Relaxed point defects in KSiTe (Fm-3)

Each is one defect in a periodic cell, named by the atoms that it adds and removes. Nearby atoms may have rearranged, and its site needn't be the most stable one. Unless it was free, the lattice is the bulk crystal's, which may come from another functional.

Te in place of one K atom (K19Si20Te21, charge +2, atomic moments summing to 0.6 μB), relaxed in r2SCAN+rVV10:
60
Lattice="-10.0091 0 10.0091 0 10.0091 10.0091 -10.0091 10.0091 0" pbc="T T T"
Si -1.939 1.908 1.844
Si -8.045 8.035 1.914
Si -10.024 11.082 2.925
Si -10.025 8.725 3.045
Te -6.61 6.631 3.382
Te -3.107 3.419 3.477
K -13.188 9.97 4.677
K -6.895 9.968 4.695
Te -10.038 11.673 5.388
Te -10.033 8.341 5.544
Te -3.295 6.626 6.539
Te -6.641 3.392 6.576
K -13.171 6.89 6.877
K -6.814 6.884 6.869
K -13.14 13.124 6.963
K -6.821 13.144 6.96
K -9.978 15.297 7.048
K -9.988 4.874 7.065
Te -5.505 10.013 7.944
Te -14.476 10.014 8.006
Si -8.042 1.974 8.069
Si -1.943 8.064 8.058
Si -16.846 10.016 8.793
Si -3.156 10.013 8.775
Si -11.209 3.198 9.991
Si -8.811 3.203 9.985
Te -12.072 5.522 9.971
Te -7.95 5.53 9.971
K -15.258 7.028 10.009
K -4.753 7.022 9.982
K -4.707 13.047 9.974
K -15.307 13.059 9.992
Te -12.048 14.49 9.997
Te -7.956 14.492 9.999
Si -11.219 16.844 9.991
Si -8.794 16.844 9.98
Si -16.848 10.009 11.199
Si -3.187 10.001 11.18
Si -18.109 11.915 11.856
Si -12.004 18.026 11.928
Te -5.541 10.089 12.014
Te -14.519 10.098 12.083
K -10.023 15.191 12.923
K -12.911 6.912 13.046
K -7.113 6.925 13.038
K -13.205 13.183 13.121
K -6.811 13.179 13.126
Te -13.469 16.646 13.392
Te -16.983 13.452 13.499
Te -10.03 4.137 13.787
Te -9.994 8.394 14.478
Te -9.984 11.793 14.47
K -13.086 10.012 15.298
K -6.872 10.02 15.319
Te -16.663 16.655 16.549
Te -13.313 13.405 16.563
Si -9.994 11.229 16.944
Si -9.996 8.859 16.959
Si -11.949 11.973 18.076
Si -18.046 18.066 18.065

Te in place of one Si atom (K20Si19Te21, charge +1, atomic moments summing to 0.5 μB), relaxed in r2SCAN+rVV10:
60
Lattice="-10.0091 0 10.0091 0 10.0091 10.0091 -10.0091 10.0091 0" pbc="T T T"
Si -2.12 1.996 1.798
Si -8.035 8.044 1.922
Si -10.02 8.574 3.123
Te -10.017 11.214 3.132
Te -3.381 3.37 3.399
Te -6.637 6.605 3.377
K -13.106 9.992 4.764
K -6.969 9.993 4.774
Te -10.02 7.962 5.498
Te -10.016 12.017 6.038
Te -6.6 3.375 6.616
Te -3.349 6.625 6.618
K -13.132 6.884 6.891
K -6.851 6.878 6.874
K -13.145 13.158 6.924
K -6.845 13.172 6.904
K -9.987 4.74 6.955
K -9.98 15.32 7.02
Te -5.484 10.018 7.934
Si -8.049 1.945 8.046
Te -14.488 10.02 8.009
Si -1.926 8.073 8.056
Si -16.854 10.007 8.797
Si -3.145 10.004 8.779
K -4.809 13.028 9.929
Si -11.209 3.191 9.966
Si -8.8 3.193 9.951
Te -12.042 5.53 10.003
Te -7.979 5.537 9.99
K -15.257 7.002 9.991
K -4.752 6.994 9.971
K -15.207 13.035 9.961
Te -12.028 14.514 10.008
Te -7.969 14.519 10.005
Si -11.21 16.868 10
Si -8.796 16.869 9.986
Si -16.825 9.982 11.204
Si -3.201 9.977 11.184
Si -17.916 12.003 11.801
Si -12.004 18.041 11.936
Te -5.549 10.007 12.003
Te -14.502 10.01 12.076
K -10.021 15.157 12.939
K -10.032 4.805 13.017
K -13.136 6.899 13.144
K -6.908 6.92 13.119
K -13.153 13.132 13.141
K -6.884 13.118 13.13
Te -16.684 13.411 13.397
Te -13.436 16.626 13.383
Te -9.999 7.984 14.503
Te -9.989 12.034 14.504
K -12.964 10.008 15.264
K -6.998 10.015 15.273
Te -13.359 13.401 16.634
Te -16.602 16.657 16.622
Si -9.993 8.808 16.858
Si -9.993 11.212 16.857
Si -11.935 11.945 18.061
Si -18.057 18.075 18.06

One interstitial K atom (K81Si80Te80, charge +1), relaxed in r2SCAN+rVV10:
241
Lattice="0 20.0182 0 -20.0182 0 0 0 0 20.0182" pbc="T T T"
K -15.28 2.996 -0.001
Si -1.207 3.147 -0.002
Te -7.969 4.506 0.001
Te -2.039 5.502 0
Si -8.81 6.857 0.004
K -5.263 7.004 0.007
K -5.265 13.007 0.012
Si -11.214 13.153 0.008
Si -8.809 13.152 0.012
Te -2.042 14.508 0
Te -12.048 15.506 0.003
Te -7.973 15.504 0.009
Si -13.167 10.006 1.199
Si -6.875 10.004 1.219
Si -16.872 20.015 1.202
Si -3.158 20.014 1.199
Si -18.08 1.94 1.94
Si -1.948 1.937 1.939
Si -11.959 8.063 1.94
Si -18.083 18.073 1.938
Si -1.948 18.073 1.938
Si -8.085 8.06 1.961
Te -15.526 10.005 2.02
Si -11.955 11.943 1.952
Si -8.083 11.945 1.964
Te -14.521 20.013 2.04
Te -5.513 20.013 2.031
Te -4.522 10.005 2.052
K -0.005 4.738 2.996
K -10.021 5.233 2.972
K -10.014 14.756 3.002
K -0.007 15.273 2.99
Si -0.005 1.2 3.148
K -13.146 3.098 3.099
K -6.882 3.109 3.115
K -16.921 6.88 3.092
K -3.137 6.865 3.123
K -16.902 13.136 3.112
K -3.137 13.143 3.126
K -13.145 16.891 3.12
K -6.884 16.895 3.122
Si -0.006 18.81 3.149
Si -10.03 8.798 3.182
Si -10.024 11.203 3.189
Te -13.418 6.601 3.321
Te -16.645 3.382 3.377
Te -3.386 3.371 3.382
Te -6.649 6.611 3.381
Te -13.397 13.385 3.375
Te -6.648 13.388 3.396
Te -16.646 16.633 3.374
Te -3.388 16.64 3.377
Te -10.005 2.023 4.498
Te -0.006 7.968 4.502
Te -20.012 12.05 4.509
Te -10.007 17.975 4.501
K -13.06 10.005 4.699
K -7.002 10.005 4.743
K -17.028 20.015 4.738
K -3.009 20.015 4.737
K -17.041 10.002 5.237
K -13.008 20.009 5.25
K -2.986 10.009 5.254
K -6.998 20.015 5.259
Te -0.008 2.033 5.5
Te -0.004 17.976 5.503
Te -10.047 7.923 5.555
Te -10.026 12.016 5.564
Te -13.411 3.324 6.599
Te -6.617 3.367 6.624
Te -16.691 6.603 6.603
Te -3.358 6.617 6.622
Te -16.628 13.372 6.618
Te -3.364 13.387 6.625
Te -13.388 16.649 6.62
Te -6.621 16.653 6.629
K -13.275 6.738 6.741
K -6.83 6.839 6.845
K -13.167 13.181 6.844
Si -10.007 1.199 6.855
K -16.921 3.102 6.874
K -3.115 3.112 6.881
Si 0.001 8.803 6.855
Si -20.008 11.207 6.859
K -6.852 13.167 6.878
K -16.895 16.879 6.868
K -3.12 16.894 6.878
Si -10.007 18.81 6.854
K -10.008 4.696 6.96
K -0.008 5.25 7.001
K -20.011 14.754 7.003
K -10.005 15.28 7.004
Te -14.455 9.971 7.934
Te -5.514 10.006 7.95
Te -4.51 0.004 7.967
Te -15.511 20.008 7.962
Si -11.952 1.941 8.06
Si -8.069 1.951 8.064
Si -18.075 8.061 8.063
Si -1.941 8.065 8.066
Si -18.052 11.933 8.062
Si -1.937 11.945 8.066
Si -11.948 18.074 8.065
Si -8.067 18.078 8.068
Si -6.861 0.006 8.805
Si -16.831 9.988 8.801
Si -3.158 10.005 8.801
Si -13.16 20.014 8.802
K -10.902 9.084 9.072
K -14.782 2.974 9.997
K -5.262 3 10.005
Si -11.22 3.184 9.988
Si -8.814 3.188 9.993
Te -17.994 4.498 10.007
Te -2.043 4.501 10.009
Te -12.088 5.56 9.971
Te -8.002 5.563 9.995
Si -18.819 6.855 10.007
Si -1.209 6.855 10.009
K -15.318 6.965 10.01
K -4.737 7.003 10.007
K -15.274 13.019 10.008
K -4.735 13.017 10.008
Si -18.802 13.142 10.004
Si -1.195 13.153 10.006
Te -12.055 14.5 10.003
Te -7.968 14.505 10.012
Te -17.974 15.498 10.006
Te -2.027 15.507 10.007
Si -11.214 16.859 10.006
Si -8.806 16.862 10.007
K -14.762 17.027 10.008
K -5.257 17.026 10.011
Si -13.162 0.006 11.205
Si -6.866 0.013 11.209
Si -16.832 9.994 11.207
Si -3.162 10.008 11.209
Si -11.958 1.961 11.932
Si -8.077 1.964 11.936
Si -18.071 8.064 11.947
Si -1.946 8.068 11.949
Si -18.059 11.935 11.945
Si -1.938 11.945 11.946
Si -11.954 18.08 11.944
Si -8.074 18.086 11.945
Te -15.513 0.001 12.047
Te -14.459 9.997 12.024
Te -5.523 10.012 12.037
Te -4.517 0.011 12.054
K -10.014 4.743 13.021
K -0.005 5.258 13.012
K -20.012 14.754 13.007
K -10.01 15.283 13.017
Si -10.017 1.217 13.143
K -16.909 3.114 13.138
K -3.135 3.131 13.145
K -16.9 16.893 13.132
K -3.129 16.889 13.14
K -13.178 6.847 13.186
K -6.864 6.883 13.157
Si 0.001 8.803 13.155
Si -20.01 11.208 13.154
K -13.143 13.166 13.165
K -6.864 13.156 13.157
Si -10.016 18.824 13.154
Te -13.406 3.375 13.376
Te -6.639 3.398 13.373
Te -16.654 6.618 13.394
Te -3.381 6.634 13.39
Te -16.631 13.379 13.382
Te -3.367 13.384 13.388
Te -13.396 16.654 13.385
Te -6.636 16.653 13.384
Te 0 2.038 14.511
Te -10.009 7.964 14.499
Te -10.003 12.052 14.507
Te -0.001 17.974 14.508
K -13.022 0.009 14.752
K -7.017 0.011 14.754
K -17.023 10.005 14.758
K -3.003 10.012 14.759
K -13.005 10.008 15.279
K -6.994 10.012 15.282
K -17.019 20.015 15.275
K -2.993 20.014 15.272
Te -10.017 2.045 15.498
Te 0 7.968 15.507
Te -20.013 12.044 15.507
Te -10.016 17.992 15.507
Te -16.634 3.374 16.636
Te -3.375 3.38 16.636
Te -6.628 6.634 16.648
Te -16.634 16.643 16.632
Te -3.374 16.63 16.636
Te -13.39 6.619 16.651
Te -13.384 13.396 16.652
Te -6.623 13.384 16.654
Si 0.001 1.201 16.863
K -13.138 3.115 16.89
K -6.877 3.126 16.879
K -16.9 6.87 16.893
K -3.122 6.88 16.896
Si -10.009 8.805 16.858
Si -10.006 11.213 16.862
K -16.888 13.147 16.885
K -3.119 13.13 16.898
K -13.136 16.898 16.895
K -6.88 16.889 16.888
Si 0 18.81 16.861
K 0.001 4.74 17.018
K -10.006 5.256 17.026
K -10.005 14.763 17.026
K 0 15.272 17.018
Te -14.515 0.001 17.98
Te -15.514 10.01 17.968
Te -4.508 10.005 17.995
Te -5.506 20.015 17.969
Si -18.076 1.939 18.073
Si -1.942 1.938 18.073
Si -11.95 8.066 18.073
Si -8.071 8.068 18.08
Si -11.948 11.948 18.079
Si -8.069 11.948 18.084
Si -18.076 18.073 18.072
Si -1.942 18.073 18.073
Si -13.163 10.007 18.809
Si -6.862 10.006 18.825
Si -16.868 20.015 18.812
Si -3.154 20.014 18.809
K -4.744 2.989 20.013
Si -18.817 3.147 20.015
Te -12.049 4.504 20.008
Te -17.984 5.5 20.012
Si -11.214 6.856 20.015
K -14.768 7 20.003
K -14.759 13.011 20.015
Te -17.982 14.509 20.014
Si -18.817 16.863 20.013
Si -1.207 16.862 20.015
K -15.278 17.019 20.015
K -4.746 17.019 20.014

One K vacancy (K79Si80Te80, charge -1), relaxed in r2SCAN+rVV10:
239
Lattice="0 20.0182 0 -20.0182 0 0 0 0 20.0182" pbc="T T T"
K -15.297 3.018 0.018
K -4.724 3.017 0.014
Si -18.818 3.184 0.03
Si -1.202 3.182 0.033
Si -11.216 6.858 0.001
Si -8.805 6.86 0
K -14.786 7.017 0.015
K -5.229 7.019 0.021
K -14.763 13.004 0.003
K -5.259 13.004 0.006
Si -11.216 13.159 0.002
Si -8.807 13.159 0.001
Te -17.979 14.516 -0.002
Te -2.04 14.515 0.002
Te -12.054 15.513 0.005
Te -7.968 15.511 0.004
Si -18.816 16.872 0.007
Si -1.206 16.872 0.008
K -15.283 17.037 0.007
K -4.74 17.035 0.005
Si -16.88 0.024 1.219
Si -3.147 0.022 1.216
Si -13.178 10.005 1.204
Si -6.85 10.007 1.206
Si -11.962 8.064 1.943
Si -8.063 8.063 1.943
Si -11.958 11.943 1.941
Si -8.069 11.945 1.941
Si -18.083 18.09 1.946
Si -1.944 18.09 1.946
Si -18.089 1.979 1.973
Si -1.938 1.975 1.973
Te -15.536 9.99 2.029
Te -4.496 9.996 2.039
Te -14.518 20.011 2.044
Te -5.514 20.008 2.031
K -10.012 5.266 2.993
K -10.012 14.752 2.997
K -0.003 15.284 2.995
K -13.133 3.124 3.125
K -6.895 3.116 3.114
K -17.139 6.728 3.101
K -2.878 6.713 3.111
Si -10.014 11.205 3.149
K -16.903 13.134 3.129
K -3.13 13.14 3.137
K -13.155 16.883 3.14
K -6.88 16.893 3.127
Si -0.004 1.243 3.187
Si -10.014 8.795 3.152
Si -0.005 18.838 3.156
Te -16.591 3.341 3.406
Te -3.444 3.327 3.409
Te -13.431 6.638 3.359
Te -6.599 6.633 3.358
Te -13.396 13.378 3.38
Te -6.637 13.389 3.378
Te -16.649 16.632 3.372
Te -3.387 16.64 3.373
Te -10.012 2.037 4.508
Te -20.014 8.051 4.51
Te 0.002 12.081 4.516
Te -10.009 17.975 4.506
K -17.04 0.004 4.744
K -2.991 0.002 4.746
K -13.032 10 4.736
K -7.004 10.002 4.739
K -17.024 9.998 5.242
K -2.988 9.992 5.238
K -13.02 0.004 5.259
K -6.987 0.005 5.264
Te -10.012 7.961 5.508
Te -10.014 12.042 5.503
Te -0.005 17.959 5.499
Te 0 1.96 5.572
Te -13.383 3.375 6.635
Te -6.622 3.366 6.633
Te -3.373 6.646 6.62
Te -16.635 6.659 6.618
Te -16.626 13.393 6.634
Te -3.387 13.398 6.635
Te -13.383 16.632 6.64
Te -6.627 16.643 6.635
K 0 5.275 6.715
Si -10.007 1.202 6.86
K -16.918 3.145 6.866
K -3.099 3.134 6.878
K -13.147 6.876 6.86
K -6.866 6.866 6.854
Si 0.002 8.837 6.859
Si 0 11.239 6.869
K -13.133 13.127 6.881
K -6.881 13.136 6.872
K -16.895 16.889 6.871
K -3.12 16.899 6.877
Si -10.008 18.813 6.859
K -10.009 4.745 7.015
K -0.001 14.762 7.021
K -10.009 15.269 7.012
Te -15.515 0.001 7.969
Te -4.503 0.004 7.979
Te -14.508 10.011 7.976
Te -5.507 10.012 7.961
Si -11.949 1.939 8.073
Si -8.067 1.94 8.071
Si -18.08 8.08 8.062
Si -1.936 8.078 8.062
Si -18.071 11.964 8.071
Si -1.947 11.964 8.071
Si -11.949 18.076 8.073
Si -8.068 18.076 8.072
Si -13.163 -0.002 8.809
Si -6.857 -0.001 8.811
Si -16.865 10.016 8.805
Si -3.154 10.015 8.8
K -14.766 2.995 10.005
K -5.257 2.998 10.008
Si -11.216 3.153 10.014
Si -8.807 3.151 10.012
Te -17.987 4.504 9.99
Te -2.035 4.505 9.992
Te -12.055 5.506 10.007
Te -7.967 5.504 10.01
Si -18.819 6.856 9.99
Si -1.205 6.858 9.993
K -15.284 7.007 10.001
K -4.739 7.01 9.998
K -15.276 13.006 10.011
K -4.745 13.004 10.007
Si -18.815 13.168 10.014
Si -1.208 13.169 10.015
Te -12.05 14.508 10.011
Te -7.972 14.509 10.011
Te -17.98 15.522 10.016
Te -2.045 15.523 10.017
Si -11.215 16.863 10.014
Si -8.806 16.864 10.013
K -14.76 17.02 10.01
K -5.263 17.023 10.011
Si -6.86 0 11.22
Si -16.869 10.011 11.213
Si -3.157 10.013 11.209
Si -13.165 20.016 11.217
Si -18.086 8.067 11.936
Si -1.944 8.069 11.939
Si -11.955 1.94 11.954
Si -8.072 1.942 11.955
Te -5.512 10.01 12.044
Si -18.08 11.953 11.953
Si -1.945 11.953 11.953
Si -11.955 18.075 11.956
Si -8.072 18.077 11.955
Te -15.517 -0.002 12.057
Te -4.51 0 12.065
Te -14.517 10.01 12.06
K -10.013 4.746 13.01
K -0.005 5.261 12.993
K -0.004 14.759 13.012
K -10.013 15.272 13.009
K -16.907 3.124 13.129
K -3.128 3.139 13.139
K -13.15 6.876 13.139
K -6.883 6.887 13.13
K -13.149 13.141 13.143
K -6.883 13.134 13.138
K -16.9 16.9 13.148
Si -10.014 1.204 13.167
Si -0.005 8.805 13.155
Si -0.004 11.215 13.163
K -3.133 16.89 13.156
Si -10.015 18.814 13.167
Te -13.397 3.372 13.391
Te -6.635 3.383 13.388
Te -16.651 6.624 13.372
Te -3.386 6.635 13.375
Te -16.648 13.397 13.391
Te -3.387 13.385 13.392
Te -13.396 16.64 13.393
Te -6.638 16.639 13.396
Te 0 2.041 14.519
Te -10.008 7.971 14.511
Te -10.007 12.052 14.512
Te -0.001 17.977 14.521
K -13.021 0.002 14.762
K -7.013 0.003 14.764
K -17.034 10.002 14.753
K -3.005 10.004 14.752
K -17.023 0.006 15.288
K -2.983 0.009 15.288
K -13.003 10.006 15.274
K -7.002 10.009 15.276
Te -10.014 2.041 15.52
Te -0.005 7.967 15.506
Te -0.004 12.058 15.516
Te -10.015 17.975 15.52
Te -16.638 3.358 16.628
Te -3.369 3.367 16.632
Te -13.38 6.627 16.637
Te -6.628 6.638 16.635
Te -13.383 13.398 16.642
Te -6.625 13.39 16.643
Te -16.638 16.649 16.647
Te -3.369 16.638 16.645
Si -20.016 1.214 16.88
K -13.149 3.124 16.905
K -6.865 3.136 16.896
K -16.877 6.852 16.865
K -3.134 6.862 16.874
Si -10.008 8.806 16.866
Si -10.008 11.214 16.866
K -3.124 13.141 16.896
K -16.887 13.152 16.886
K -13.144 16.901 16.903
K -6.872 16.894 16.899
Si 0.001 18.823 16.874
K 0.002 4.744 17.032
K -10.008 5.262 17.026
K -10.007 14.757 17.028
K 0.002 15.282 17.034
Te -14.516 0.004 17.988
Te -5.498 0.003 17.974
Te -15.514 10.009 17.965
Te -4.505 10.011 17.969
Si -18.083 1.956 18.101
Si -1.932 1.955 18.102
Si -11.951 8.068 18.076
Si -8.066 8.069 18.076
Si -11.952 11.95 18.077
Si -8.066 11.951 18.077
Si -18.077 18.087 18.086
Si -1.94 18.085 18.085
Si -16.871 0.012 18.828
Si -3.147 0.012 18.825
Si -13.165 10.008 18.813
Si -6.855 10.01 18.815
Te -12.05 4.504 20.016
Te -7.972 4.506 20.016
Te -17.966 5.521 19.952
Te -2.056 5.516 19.957
